Relaxed structures from a DFT study of N on O's site in amorphous In-Ga-Zn oxide (In:Ga:Zn = 4:1:1)

They can include metastable forms and reference structures, such as a clean host or a free molecule. Learned potentials proposed many of the starting structures, and made any amorphous part.

A periodic cell (Ga12In48NO101Zn12, charge +1), relaxed in r2SCAN:
174
Lattice="13.0452 0 0 0 13.0452 0 0 0 13.0452" pbc="T T T"
Zn 4.332 1.778 0.005
O 3.255 8.446 0.141
O 9.687 2.419 0.332
O 9.948 5.436 0.311
In 12.505 11.472 0.329
Ga 2.628 12.724 0.324
O 7.164 3.509 0.445
O 5.388 6.048 0.391
O 7.661 8.01 0.436
O 0.728 9.735 0.584
O 8.621 11.045 0.581
O 12.436 4.235 0.657
O 0.331 6.863 0.7
O 6.123 9.997 0.687
In 6.743 12.133 0.704
O 2.477 1.462 0.949
O 10.896 8.234 1.128
Zn 10.652 0.916 1.248
In 4.185 10.204 1.225
In 4.379 4.415 1.382
O 2.3 4.46 1.417
O 12.615 1.555 1.483
O 4.706 12.314 1.46
O 7.693 0.783 1.626
In 8.818 4.131 1.567
In 11.509 6.124 1.598
Zn 6.519 6.845 1.776
In 1.67 8.104 1.826
In 8.109 9.53 1.911
O 4.878 2.461 1.984
O 2.048 12.096 2.059
Ga 12.398 3.259 2.308
O 11.907 11.096 2.342
Ga 6.563 2.014 2.439
O 7.926 5.727 2.633
O 10.623 3.686 2.683
O 3.018 9.487 2.708
In 1.348 0.961 2.752
Zn 0.84 10.851 2.906
O 2.499 6.689 3.047
O 7.224 11.208 3.01
O 10.243 0.631 3.134
Ga 1.696 5 3.072
O 12.912 5.177 3.069
O 5.214 5.394 3.127
In 11.392 9.042 3.053
O 6.868 8.242 3.166
O 7.705 3.237 3.312
O 10.781 6.866 3.43
O 0.455 8.948 3.441
In 4.446 12.872 3.397
O 0.632 2.736 3.604
O 9.356 9.183 3.587
In 8.319 12.874 3.64
O 6.209 0.8 3.908
Ga 6.647 4.657 4.09
In 8.721 7.04 4.065
In 11.424 12.185 4.221
O 0.439 12.54 4.2
In 9.73 2.8 4.328
O 2.996 0.94 4.403
In 6.261 9.814 4.372
O 4.596 11.049 4.366
In 3.95 6.371 4.517
Ga 3.339 9.711 4.484
O 2.667 4.534 4.564
In 11.85 5.671 4.815
Zn 3.593 2.827 4.888
O 4.486 8.365 5.115
O 11.643 10.107 5.069
O 5.575 3.418 5.233
O 7.128 6.024 5.243
O 9.547 11.959 5.194
O 8.428 1.392 5.253
O 10.082 4.677 5.34
Zn 0.036 2.527 5.436
O 11.163 2.106 5.693
In 0.425 8.845 5.698
In 9.591 9.883 5.659
N 2.048 10.33 5.74
In 1.821 12.617 5.809
In 6.465 1.545 5.913
O 12.057 7.398 5.935
O 9.106 7.767 6.047
O 7.463 10.075 6.019
O 12.985 4.423 6.16
O 1.905 7.187 6.19
O 4.137 5.807 6.629
O 5.882 12.619 6.595
O 0.832 1.249 6.651
In 1.937 5.013 6.691
In 9.728 0.887 6.845
O 3.196 3.159 6.795
O 3.021 10.012 6.834
In 7.353 7.036 7.044
In 10.941 3.855 7.132
Ga 7.255 11.507 7.124
In 3.666 7.82 7.248
O 11.509 12.896 7.226
In 5.132 4.14 7.387
In 10.725 7.534 7.475
O 6.437 2.514 7.74
O 2.802 12.76 7.688
Zn 2.568 1.728 7.839
O 9.307 2.737 7.838
O 10.113 9.579 7.893
O 8.438 12.692 7.868
Zn 4.638 12.371 8.032
O 5.615 7.873 8.143
Ga 12.701 1.049 8.159
O 10.183 5.602 8.159
O 0.041 10.157 8.195
O 6.885 5.337 8.34
O 12.121 2.783 8.486
In 11.34 11.339 8.564
In 2.208 10.369 8.688
O 7.176 10.543 8.783
O 1.824 4.875 8.885
O 12.317 7.392 8.944
O 8.146 7.742 8.913
O 2.651 8.252 9.066
In 8.446 4.064 9.161
O 1.303 1.568 9.284
O 4.338 3.059 9.254
Zn 5.538 9.504 9.264
Ga 8.714 9.487 9.306
O 4.263 10.946 9.389
O 5.829 0.268 9.532
Ga 5.891 2.101 9.466
Ga 6.569 6.787 9.739
O 12.278 12.946 9.739
In 1.293 6.729 9.768
Zn 12.628 9.179 9.815
O 9.658 11.169 9.9
In 7.827 12.42 9.896
In 0.35 3.367 10.015
In 11.128 5.939 10.018
O 5.083 5.766 10.489
O 1.48 11.012 10.457
In 1.315 0.006 10.601
O 7.107 3.004 10.567
In 3.371 4.221 10.637
O 10.002 4.265 10.57
O 12.877 5.241 10.917
O 5.79 8.396 10.964
O 8.982 0.64 11.062
Zn 11.002 0.695 11.111
O 7.711 5.977 11.056
O 0.735 8.286 11.111
In 4.806 12.242 11.132
O 8.577 9.198 11.239
O 10.8 7.441 11.357
O 12.228 2.189 11.512
O 2.551 6.045 11.482
O 6.684 11.288 11.483
O 3.249 0.502 11.584
O 1.689 3.319 11.677
O 11.774 10.205 11.68
In 6.342 4.624 11.913
In 2.032 9.691 11.949
In 4.317 7.132 11.957
In 9.817 10.913 11.98
Ga 6.909 9.418 12.109
In 10.949 3.68 12.29
In 9.024 7.098 12.27
In 7.859 1.789 12.407
O 4.498 3.621 12.37
O 5.984 0.721 12.454
In 12.249 8.34 12.602
O 3.429 11.142 12.556
O 0.846 12.815 12.62
In 1.129 5.101 12.778
O 10.89 12.656 12.808
Zn 0.735 1.915 12.896

A periodic cell (Ga12In48NO101Zn12, charge +1), relaxed in HSE06:
174
Lattice="13.0452 0 0 0 13.0452 0 0 0 13.0452" pbc="T T T"
Zn 4.339 1.786 0.03
O 3.263 8.459 0.134
O 9.68 2.421 0.322
O 9.948 5.435 0.338
In 12.504 11.472 0.31
Ga 2.595 12.732 0.292
O 7.188 3.523 0.431
O 5.385 6.054 0.41
O 7.679 8.029 0.444
O 0.731 9.735 0.575
O 8.59 11.035 0.562
O 12.431 4.238 0.656
O 0.348 6.854 0.696
O 6.114 10.007 0.684
In 6.733 12.142 0.714
O 2.474 1.456 0.938
O 10.933 8.202 1.129
Zn 10.644 0.918 1.241
In 4.186 10.225 1.23
In 4.385 4.432 1.395
O 2.311 4.481 1.408
O 12.612 1.554 1.466
O 4.723 12.303 1.512
O 7.682 0.781 1.647
In 8.815 4.134 1.58
In 11.525 6.12 1.598
Zn 6.532 6.857 1.784
In 1.691 8.104 1.801
In 8.086 9.545 1.917
O 4.9 2.493 1.985
O 1.997 12.1 2.008
Ga 12.386 3.244 2.304
O 11.901 11.069 2.309
Ga 6.566 2.015 2.465
O 7.927 5.733 2.643
In 1.343 0.946 2.736
O 10.607 3.642 2.689
O 3.014 9.505 2.703
Zn 0.83 10.835 2.869
O 2.485 6.696 3.039
In 11.381 9.026 3.03
O 7.237 11.21 3.034
O 10.247 0.583 3.12
Ga 1.69 5.01 3.055
O 12.905 5.152 3.069
O 5.195 5.403 3.159
O 6.859 8.26 3.174
O 7.698 3.253 3.326
O 10.789 6.85 3.433
O 0.448 8.922 3.394
In 4.475 12.856 3.441
O 0.604 2.692 3.598
O 9.352 9.159 3.566
In 8.334 12.87 3.647
O 6.213 0.807 3.928
Ga 6.632 4.669 4.11
In 8.732 7.036 4.069
In 11.416 12.143 4.174
O 0.425 12.511 4.184
O 2.989 0.913 4.385
In 9.717 2.825 4.356
In 6.277 9.816 4.388
O 4.61 11.032 4.389
O 2.648 4.526 4.547
In 3.901 6.371 4.53
Ga 3.351 9.701 4.482
In 11.855 5.66 4.814
Zn 3.587 2.827 4.886
O 11.639 10.064 5.025
O 4.48 8.354 5.115
O 5.575 3.408 5.243
O 9.566 11.934 5.173
O 8.437 1.389 5.258
O 7.171 6.015 5.26
Zn 0.012 2.515 5.436
O 10.099 4.682 5.35
In 0.465 8.787 5.589
In 9.598 9.871 5.64
O 11.136 2.128 5.715
N 2.037 10.299 5.729
In 1.793 12.589 5.788
In 6.479 1.549 5.921
O 12.108 7.371 5.942
O 7.484 10.095 6.014
O 1.956 7.152 6.114
O 9.126 7.77 6.051
O 12.991 4.418 6.152
O 0.796 1.21 6.642
O 4.143 5.787 6.63
O 5.907 12.629 6.603
In 1.933 5.001 6.69
O 3.18 3.158 6.792
O 2.959 9.986 6.824
In 9.717 0.923 6.873
In 10.945 3.876 7.145
In 7.383 7.015 7.063
Ga 7.278 11.52 7.126
In 3.678 7.8 7.235
O 11.465 12.923 7.271
In 5.118 4.129 7.392
In 10.77 7.558 7.463
O 2.816 12.768 7.62
O 6.421 2.515 7.737
Zn 2.518 1.703 7.786
O 9.308 2.773 7.852
O 10.12 9.578 7.9
O 8.439 12.713 7.881
Zn 4.635 12.364 8.018
O 5.617 7.867 8.13
Ga 12.682 1.057 8.171
O 10.23 5.636 8.155
O 0.023 10.212 8.273
O 6.906 5.338 8.364
O 12.13 2.801 8.484
In 11.325 11.36 8.582
In 2.196 10.324 8.692
O 7.189 10.553 8.778
O 1.814 4.893 8.874
O 8.126 7.753 8.924
O 12.323 7.407 8.96
O 2.627 8.223 9.017
In 8.448 4.069 9.189
O 1.296 1.567 9.277
O 4.37 3.117 9.265
Zn 5.556 9.501 9.259
Ga 8.717 9.491 9.305
O 4.264 10.939 9.367
O 5.824 0.284 9.544
Ga 5.892 2.114 9.467
In 1.293 6.727 9.779
Ga 6.577 6.792 9.755
Zn 12.618 9.18 9.839
O 12.279 12.96 9.752
O 9.656 11.176 9.91
In 7.818 12.423 9.902
In 0.353 3.374 10.011
In 11.14 5.958 10.02
O 5.094 5.781 10.515
O 1.55 11.021 10.462
In 1.316 -0.001 10.576
O 7.108 3.012 10.571
O 10.002 4.302 10.578
In 3.381 4.232 10.654
O 12.889 5.252 10.902
O 5.789 8.403 10.976
O 8.959 0.648 11.064
Zn 10.996 0.703 11.122
O 7.704 5.994 11.091
O 0.756 8.297 11.118
In 4.796 12.24 11.12
O 8.578 9.209 11.238
O 10.803 7.424 11.385
O 12.21 2.222 11.505
O 2.562 6.047 11.485
O 6.663 11.293 11.469
O 3.241 0.487 11.569
O 1.688 3.333 11.663
O 11.761 10.192 11.706
In 6.343 4.63 11.922
In 4.328 7.133 11.974
In 2.038 9.707 11.964
In 9.81 10.908 11.984
Ga 6.914 9.434 12.11
In 10.932 3.691 12.297
In 9.028 7.094 12.289
In 7.85 1.794 12.411
O 4.504 3.633 12.382
O 5.985 0.717 12.476
In 12.267 8.33 12.603
O 3.432 11.156 12.574
O 0.823 12.822 12.583
In 1.129 5.098 12.771
O 10.881 12.641 12.803
Zn 0.718 1.919 12.883

A periodic cell (Ga12In48O102Zn12), relaxed in r2SCAN:
174
Lattice="13.0452 0 0 0 13.0452 0 0 0 13.0452" pbc="T T T"
Zn 4.318 1.79 0.14
O 3.23 8.397 0.104
O 9.638 2.433 0.325
O 9.892 5.442 0.282
Ga 2.583 12.667 0.283
O 5.38 6.045 0.415
O 7.622 8.055 0.45
O 7.122 3.463 0.496
O 0.766 9.658 0.532
In 12.605 11.51 0.501
O 12.357 4.261 0.591
O 0.288 6.86 0.574
O 8.537 11.123 0.64
O 6.018 10.004 0.716
In 6.604 12.119 0.779
O 2.511 1.392 0.906
O 10.835 8.211 1.004
Zn 10.633 0.965 1.267
In 4.061 10.117 1.311
O 12.615 1.607 1.444
O 2.241 4.288 1.374
In 4.315 4.499 1.441
In 11.489 6.175 1.524
In 8.797 4.14 1.567
O 4.539 12.261 1.564
O 7.585 0.788 1.657
Zn 6.511 6.868 1.781
In 1.631 8.019 1.812
In 8.037 9.588 1.936
O 1.639 12.08 1.899
O 4.82 2.564 2.121
Ga 12.367 3.31 2.23
O 11.946 11.102 2.444
Ga 6.519 2.071 2.478
O 7.898 5.727 2.639
In 1.349 1.01 2.671
O 10.6 3.664 2.659
O 2.519 6.471 2.837
In 11.344 9.071 2.922
O 2.927 9.426 2.86
O 12.886 5.236 2.986
Zn 1.117 10.619 3.03
O 10.171 0.669 3.123
Ga 1.645 4.777 3.071
O 7.099 11.239 3.079
O 5.191 5.448 3.185
O 6.926 8.233 3.166
O 7.7 3.26 3.338
O 0.311 8.767 3.342
O 10.746 6.882 3.387
O 0.724 2.903 3.474
O 9.361 9.254 3.56
In 4.549 12.734 3.557
In 8.278 12.881 3.653
O 6.185 0.866 3.971
In 8.726 7.078 4.039
Ga 6.662 4.73 4.092
In 11.436 12.244 4.178
O 0.193 0.212 4.311
O 3.018 0.925 4.31
In 9.721 2.799 4.318
In 6.192 9.706 4.443
O 4.52 10.916 4.448
In 3.791 6.472 4.469
O 2.695 4.492 4.59
Zn 3.752 2.801 4.761
In 11.894 5.709 4.758
Ga 3.259 9.614 4.989
O 1.658 10.777 5.015
O 4.76 8.223 5.126
O 11.625 10.18 5.051
Zn 13.037 2.304 5.234
O 9.557 12.002 5.204
O 8.438 1.395 5.264
O 5.64 3.491 5.285
O 10.166 4.665 5.311
O 7.241 6.017 5.289
O 2.227 8.049 5.581
In 0.334 9.072 5.597
In 9.612 9.912 5.642
O 11.161 2.068 5.664
In 1.749 12.768 5.691
O 12.224 7.378 5.928
In 6.521 1.603 5.975
O 9.175 7.797 6.027
O 7.501 10.073 6.012
O 13.027 4.351 6.081
O 5.952 12.646 6.581
O 0.907 1.37 6.705
O 3.387 2.928 6.746
In 1.964 4.53 6.726
O 3.82 5.756 6.728
In 9.781 0.808 6.804
O 3.724 9.929 6.912
In 11.004 3.82 7.087
In 7.452 7.037 7.08
Ga 7.306 11.498 7.122
O 11.579 12.839 7.232
In 3.746 7.823 7.259
In 5.147 4.179 7.402
In 10.807 7.489 7.4
O 2.813 12.639 7.582
O 6.504 2.575 7.805
O 9.355 2.686 7.772
O 0.221 10.171 7.766
Zn 2.647 1.627 7.913
O 10.227 9.537 7.91
O 8.475 12.68 7.888
Zn 4.702 12.271 7.964
O 10.195 5.574 8.084
Ga 12.728 1.016 8.15
O 5.673 7.773 8.234
O 6.898 5.317 8.345
In 2.418 10.511 8.354
O 12.112 2.73 8.488
In 11.442 11.242 8.576
O 12.415 7.199 8.81
O 2.347 8.123 8.82
O 7.248 10.507 8.781
O 1.822 4.637 8.893
O 8.222 7.726 8.948
In 8.422 3.949 9.084
Zn 0.244 8.914 9.197
Zn 5.596 9.498 9.232
O 1.316 1.472 9.29
O 4.327 2.995 9.26
Ga 8.81 9.46 9.365
O 4.344 10.96 9.421
O 5.873 0.248 9.532
Ga 5.899 2.071 9.492
O 12.297 12.86 9.739
In 1.293 6.504 9.787
Ga 6.579 6.769 9.77
O 9.731 11.128 9.928
In 7.854 12.357 9.909
In 0.333 3.275 10.025
In 11.091 5.92 9.964
O 1.538 10.849 10.194
O 9.947 4.251 10.506
O 5.083 5.712 10.507
In 1.342 12.878 10.524
O 7.113 2.967 10.605
In 3.387 4.106 10.702
O 12.85 5.184 10.869
O 0.715 8.254 10.973
O 5.768 8.395 10.971
O 7.678 6.023 11.135
In 4.806 12.227 11.133
O 8.968 0.522 11.166
Zn 11.046 0.605 11.169
O 10.763 7.447 11.255
O 8.566 9.241 11.297
O 3.209 0.421 11.503
O 12.161 2.181 11.489
O 2.557 5.96 11.475
O 6.664 11.281 11.509
O 1.659 3.263 11.69
In 2.004 9.649 11.865
In 6.358 4.607 11.954
In 4.322 7.098 11.958
O 11.741 10.342 11.954
Ga 6.866 9.427 12.137
In 9.807 11.01 12.077
In 10.872 3.677 12.24
In 9.037 7.178 12.296
O 4.506 3.601 12.433
O 5.893 0.703 12.527
In 7.818 1.724 12.464
In 12.23 8.396 12.452
O 0.817 12.823 12.511
O 3.375 11.087 12.58
Zn 0.703 1.851 12.825
In 1.094 5.063 12.781
O 10.934 12.707 12.915

A periodic cell (Ga12In48NO101Zn12, net moment 1 μB), relaxed in r2SCAN:
174
Lattice="13.0452 0 0 0 13.0452 0 0 0 13.0452" pbc="T T T"
O 3.288 8.401 0.089
O 9.603 2.451 0.316
O 9.894 5.438 0.304
O 5.397 6 0.39
In 12.564 11.467 0.417
Ga 2.562 12.66 0.412
O 7.667 8.007 0.485
O 0.861 9.727 0.467
O 7.036 3.454 0.567
O 12.383 4.298 0.57
O 0.345 6.879 0.569
O 6.082 9.955 0.714
O 8.571 11.159 0.727
In 6.609 12.115 0.734
O 2.563 1.417 0.909
O 10.931 8.25 1.009
Zn 10.639 0.987 1.261
In 4.132 10.086 1.253
In 4.375 4.395 1.407
O 2.296 4.459 1.39
O 12.622 1.651 1.466
In 11.511 6.214 1.513
In 8.794 4.125 1.567
O 4.629 12.19 1.627
O 7.508 0.798 1.67
Zn 6.522 6.845 1.784
In 1.656 8.059 1.785
In 8.004 9.586 1.954
O 1.805 12.144 2.104
Ga 12.386 3.371 2.232
O 11.992 11.147 2.416
Ga 6.476 2.079 2.534
O 4.77 2.71 2.574
O 10.611 3.664 2.646
In 1.374 1.091 2.712
O 7.945 5.731 2.668
O 3.049 9.405 2.815
In 11.347 9.084 2.944
O 12.885 5.275 2.982
Zn 0.948 10.699 2.987
O 10.117 0.683 3.101
Ga 1.666 4.857 3.101
O 5.28 5.497 3.119
O 2.423 6.61 3.072
O 6.892 8.237 3.195
O 7.065 11.206 3.155
O 7.74 3.249 3.326
O 0.345 8.84 3.307
O 10.766 6.92 3.39
O 0.756 2.982 3.463
O 9.348 9.268 3.565
In 4.497 12.749 3.552
In 8.225 12.891 3.682
O 6.172 0.85 4.019
Ga 6.756 4.767 4.059
In 8.749 7.117 4.051
In 11.4 12.307 4.147
O 0.117 0.334 4.302
O 3.017 0.952 4.331
In 9.737 2.817 4.316
In 3.945 6.392 4.457
In 6.2 9.714 4.5
Zn 3.921 2.83 4.554
O 2.779 4.465 4.561
Ga 3.159 9.61 4.679
O 4.511 11.018 4.749
In 11.928 5.776 4.778
O 11.569 10.238 4.996
N 1.653 10.885 4.962
O 4.651 8.302 5.095
Zn 13.032 2.386 5.227
O 9.541 12.04 5.207
O 8.451 1.428 5.284
O 5.784 3.569 5.285
O 10.196 4.702 5.298
O 7.216 6.092 5.289
O 11.163 2.107 5.681
In 0.267 9.269 5.708
In 9.579 9.957 5.657
In 1.662 12.863 5.717
O 2.207 8.454 5.83
O 12.255 7.481 5.911
In 6.545 1.636 6.012
O 9.214 7.826 6.032
O 0.032 4.401 6.065
O 7.481 10.072 6.093
O 3.856 5.823 6.647
O 6.074 12.688 6.575
O 0.965 1.506 6.7
O 3.553 2.93 6.749
In 2.042 4.417 6.689
Zn 4.438 11.766 6.667
In 9.792 0.815 6.815
In 10.993 3.855 7.089
In 7.534 7.039 7.111
In 3.808 7.898 7.231
Ga 7.305 11.498 7.237
O 11.63 12.885 7.226
In 5.265 4.264 7.273
In 10.855 7.562 7.41
O 4.242 10.009 7.473
O 2.874 12.563 7.533
O 9.349 2.699 7.78
O 0.186 10.233 7.781
O 6.449 2.584 7.864
O 10.212 9.602 7.905
O 8.563 12.629 7.939
Ga 12.769 1.083 8.122
Zn 2.892 1.609 8.065
O 10.264 5.633 8.057
O 5.73 7.704 8.23
O 6.955 5.294 8.325
O 12.134 2.788 8.482
In 2.532 10.537 8.55
In 11.423 11.308 8.607
O 12.433 7.285 8.838
O 2.377 8.165 8.771
O 1.905 4.648 8.869
O 7.19 10.491 8.862
O 8.29 7.718 8.978
In 8.392 3.887 9.143
Zn 0.252 9.009 9.24
Zn 5.467 9.511 9.189
O 1.322 1.448 9.256
O 4.153 2.633 9.418
Ga 8.793 9.474 9.385
Ga 5.847 1.96 9.512
O 5.945 0.154 9.614
In 1.324 6.547 9.726
Ga 6.603 6.768 9.773
O 12.227 12.938 9.768
In 11.124 5.929 9.945
In 0.364 3.278 10.025
O 9.708 11.126 9.976
In 7.864 12.366 9.966
O 4.007 10.4 10.17
O 1.319 10.913 10.2
O 9.977 4.25 10.489
O 5.099 5.632 10.464
O 7.056 2.933 10.621
In 3.4 4.136 10.608
In 1.244 12.933 10.589
O 12.91 5.206 10.817
O 0.821 8.284 10.968
O 5.854 8.269 10.98
O 7.707 5.963 11.114
In 4.792 12.144 11.091
O 8.955 0.573 11.198
Zn 10.987 0.654 11.173
O 10.832 7.386 11.322
O 8.595 9.205 11.33
O 2.582 5.974 11.426
O 3.196 0.402 11.45
O 12.169 2.202 11.504
O 6.7 11.256 11.58
O 1.687 3.259 11.696
In 2.199 9.702 11.732
In 6.36 4.584 11.947
In 4.347 7.065 11.939
O 11.703 10.315 11.914
Ga 6.88 9.374 12.121
In 9.777 10.989 12.117
In 10.869 3.696 12.249
In 9.053 7.151 12.277
O 4.482 3.585 12.409
In 12.326 8.41 12.433
O 5.844 0.689 12.502
In 7.756 1.722 12.498
O 0.828 12.846 12.615
Zn 4.11 1.724 12.663
In 1.131 5.088 12.75
O 3.355 11.169 12.696
Zn 0.68 1.887 12.855
O 10.924 12.714 12.91

A periodic cell (Ga12In48NO101Zn12, net moment 1 μB), relaxed in HSE06:
174
Lattice="13.0452 0 0 0 13.0452 0 0 0 13.0452" pbc="T T T"
O 3.285 8.403 0.079
O 9.602 2.452 0.305
O 9.896 5.436 0.324
O 5.395 5.997 0.394
In 12.531 11.456 0.409
Ga 2.53 12.657 0.394
O 7.066 3.469 0.53
O 7.694 8.007 0.484
O 0.847 9.726 0.475
O 12.382 4.298 0.575
O 0.357 6.869 0.572
O 6.082 9.941 0.709
O 8.56 11.129 0.706
In 6.622 12.107 0.734
O 2.538 1.408 0.907
O 10.976 8.234 1.031
In 4.136 10.088 1.24
Zn 10.625 0.983 1.255
In 4.38 4.397 1.405
O 2.309 4.483 1.395
O 12.612 1.649 1.467
In 11.516 6.21 1.521
In 8.795 4.117 1.569
O 4.665 12.164 1.638
O 7.506 0.79 1.676
Zn 6.543 6.845 1.779
In 1.65 8.053 1.791
In 8.009 9.579 1.957
O 1.826 12.152 2.107
Ga 12.376 3.365 2.235
O 11.992 11.139 2.407
Ga 6.483 2.06 2.557
O 4.789 2.714 2.554
O 10.598 3.629 2.65
In 1.35 1.076 2.71
O 7.948 5.723 2.677
O 3.039 9.415 2.793
Zn 0.947 10.686 2.941
O 12.877 5.261 2.993
In 11.361 9.071 2.95
O 10.113 0.647 3.096
Ga 1.66 4.859 3.1
O 5.274 5.496 3.125
O 2.406 6.617 3.086
O 6.906 8.24 3.202
O 7.099 11.189 3.163
O 7.739 3.248 3.323
O 0.349 8.839 3.303
O 10.765 6.901 3.398
O 0.744 2.965 3.459
In 4.481 12.75 3.537
O 9.363 9.246 3.551
In 8.235 12.878 3.687
O 6.164 0.831 4.024
Ga 6.754 4.77 4.051
In 8.755 7.112 4.054
In 11.396 12.292 4.134
O 0.114 0.307 4.304
O 3.017 0.947 4.329
In 9.735 2.829 4.333
In 3.937 6.395 4.444
Zn 3.911 2.838 4.542
In 6.202 9.715 4.493
O 2.772 4.468 4.556
Ga 3.158 9.607 4.656
O 4.513 11.016 4.724
In 11.938 5.782 4.788
O 11.562 10.231 4.985
N 1.657 10.894 4.986
O 4.639 8.306 5.065
Zn 13.03 2.39 5.244
O 9.546 12.03 5.201
O 8.45 1.431 5.285
O 5.779 3.555 5.27
O 10.223 4.696 5.308
O 7.236 6.074 5.295
In 9.573 9.949 5.634
O 11.151 2.12 5.693
In 0.261 9.289 5.718
In 1.663 12.871 5.72
O 2.205 8.494 5.836
O 12.257 7.492 5.907
In 6.543 1.624 6.005
O 9.21 7.827 6.035
O 0.052 4.414 6.069
O 7.484 10.091 6.073
O 3.858 5.84 6.625
Zn 4.443 11.758 6.641
O 6.077 12.689 6.584
O 0.949 1.482 6.713
In 2.048 4.447 6.696
In 9.78 0.843 6.829
O 3.538 2.966 6.774
In 10.992 3.864 7.103
In 7.54 7.023 7.115
In 5.274 4.276 7.23
In 3.797 7.911 7.219
Ga 7.32 11.508 7.228
O 11.59 12.912 7.261
In 10.871 7.577 7.407
O 4.254 10.002 7.462
O 2.884 12.556 7.524
O 6.398 2.579 7.836
O 9.342 2.729 7.798
O 0.118 10.242 7.78
O 10.193 9.593 7.911
O 8.559 12.648 7.939
Ga 12.758 1.085 8.139
Zn 2.886 1.625 8.084
O 10.298 5.656 8.061
O 5.717 7.693 8.217
O 6.952 5.283 8.318
O 12.145 2.802 8.484
In 2.609 10.569 8.584
In 11.407 11.309 8.594
O 12.448 7.287 8.839
O 2.372 8.177 8.766
O 7.206 10.503 8.849
O 1.913 4.67 8.875
O 8.255 7.721 8.975
In 8.402 3.911 9.17
Zn 0.308 9.003 9.207
Zn 5.494 9.509 9.176
O 1.309 1.445 9.273
Ga 8.787 9.473 9.373
Ga 5.844 1.974 9.5
O 4.135 2.606 9.466
O 5.964 0.175 9.639
In 1.334 6.552 9.742
Ga 6.589 6.772 9.77
O 12.233 12.923 9.773
In 11.153 5.941 9.944
In 0.363 3.284 10.033
O 9.706 11.13 9.977
In 7.87 12.375 9.963
O 4.068 10.442 10.157
O 1.366 10.913 10.193
O 9.987 4.284 10.5
O 5.093 5.635 10.475
O 7.052 2.951 10.601
In 3.398 4.139 10.614
In 1.235 12.924 10.589
O 12.924 5.21 10.812
O 0.821 8.293 10.973
O 5.853 8.261 10.992
O 7.693 5.957 11.109
In 4.811 12.165 11.101
O 8.939 0.601 11.18
Zn 10.982 0.652 11.174
O 10.829 7.359 11.347
O 8.593 9.197 11.315
O 2.588 5.973 11.433
O 3.185 0.376 11.476
O 12.158 2.216 11.503
O 6.709 11.261 11.583
O 1.68 3.272 11.695
In 2.165 9.705 11.768
In 6.349 4.584 11.94
O 11.683 10.287 11.94
In 4.35 7.063 11.95
Ga 6.886 9.378 12.118
In 9.767 10.965 12.106
In 10.864 3.702 12.256
In 9.039 7.124 12.262
O 4.48 3.587 12.415
In 12.325 8.391 12.435
O 5.851 0.687 12.516
In 7.751 1.728 12.49
O 0.801 12.826 12.605
Zn 4.102 1.721 12.672
O 3.338 11.161 12.705
In 1.134 5.086 12.754
Zn 0.667 1.887 12.856
O 10.9 12.696 12.9
